Relaxed surfaces of Zn2WO4 (C2/c)

Miller indices refer to the conventional cell with roughly a = 7.9 Å, b = 10.9 Å, c = 4.8 Å, beta = 114.8°. A slab's termination, or an adsorbate's site, needn't be the most stable one. Unless it was free, the lattice is the bulk crystal's, which may come from another functional.

A (110) slab (16 O, 4 W and 8 Zn atoms), relaxed in r2SCAN+U:
28
Lattice="4.7918 0 0 1.692 6.5226 0 0 0 27.0035" pbc="T T F"
Zn 4.046 5.848 7.831
O 1.112 0.692 8.227
O 3.841 2.152 9.349
Zn 5.199 4.496 9.278
W 0.453 1.097 9.843
O 1.437 3.018 9.891
O 6.108 6.072 10.244
O 3.756 4.443 10.822
O 1.956 0.936 11.033
W 2.903 2.892 11.11
O 4.327 1.832 11.76
Zn 4.706 6.077 11.982
O 2.012 3.237 12.622
Zn 0.664 1.677 13.382
Zn 5.82 4.845 13.621
O 4.471 3.286 14.381
Zn 1.778 0.445 15.022
O 2.156 4.691 15.243
W 3.581 3.63 15.894
O 4.528 5.587 15.971
O 2.728 2.079 16.182
O 0.376 0.45 16.759
O 5.046 3.505 17.113
W 6.031 5.426 17.161
Zn 1.285 2.027 17.725
O 2.642 4.371 17.654
O 5.371 5.831 18.777
Zn 2.438 0.674 19.173

A (010) slab (24 O, 6 W and 12 Zn atoms), relaxed in r2SCAN+U with the first 18 atoms held:
42
Lattice="4.7918 0 0 -1.4078 7.1732 0 0 0 30.1068" pbc="T T F"
O 2.062 1.087 11.841
O -1.074 6.086 11.841
O -0.37 2.5 12.818
O 1.358 4.674 12.818
Zn 3.041 1.026 13.75
Zn 2.738 6.147 13.75
W 0.494 3.587 13.933
O 1.939 2.499 14.509
O 3.841 4.674 14.509
O -0.457 2.499 15.597
O 1.445 4.674 15.597
W 2.89 3.587 16.174
Zn 0.646 1.026 16.357
Zn 0.343 6.147 16.357
O 2.026 2.5 17.289
O 3.754 4.674 17.289
O 4.458 1.087 18.266
O 1.322 6.086 18.266
O 4.429 1.123 7.385
O 1.351 6.05 7.385
W 3.594 0 8.442
Zn 0.776 2.454 8.439
Zn 0.213 4.719 8.439
O 2.136 1.076 9.058
O -1.148 6.098 9.058
O 4.564 1.127 10.149
O 1.216 6.046 10.149
W 1.198 0 10.715
Zn 3.399 2.545 10.936
Zn 2.381 4.629 10.936
Zn 1.003 2.545 19.171
Zn -0.015 4.629 19.171
W 3.594 0 19.392
O 2.168 1.127 19.957
O -1.18 6.046 19.957
O 4.532 1.076 21.049
O 1.248 6.098 21.049
W 1.198 0 21.664
Zn 3.171 2.454 21.668
Zn 2.608 4.719 21.668
O 2.033 1.123 22.722
O -1.045 6.05 22.722
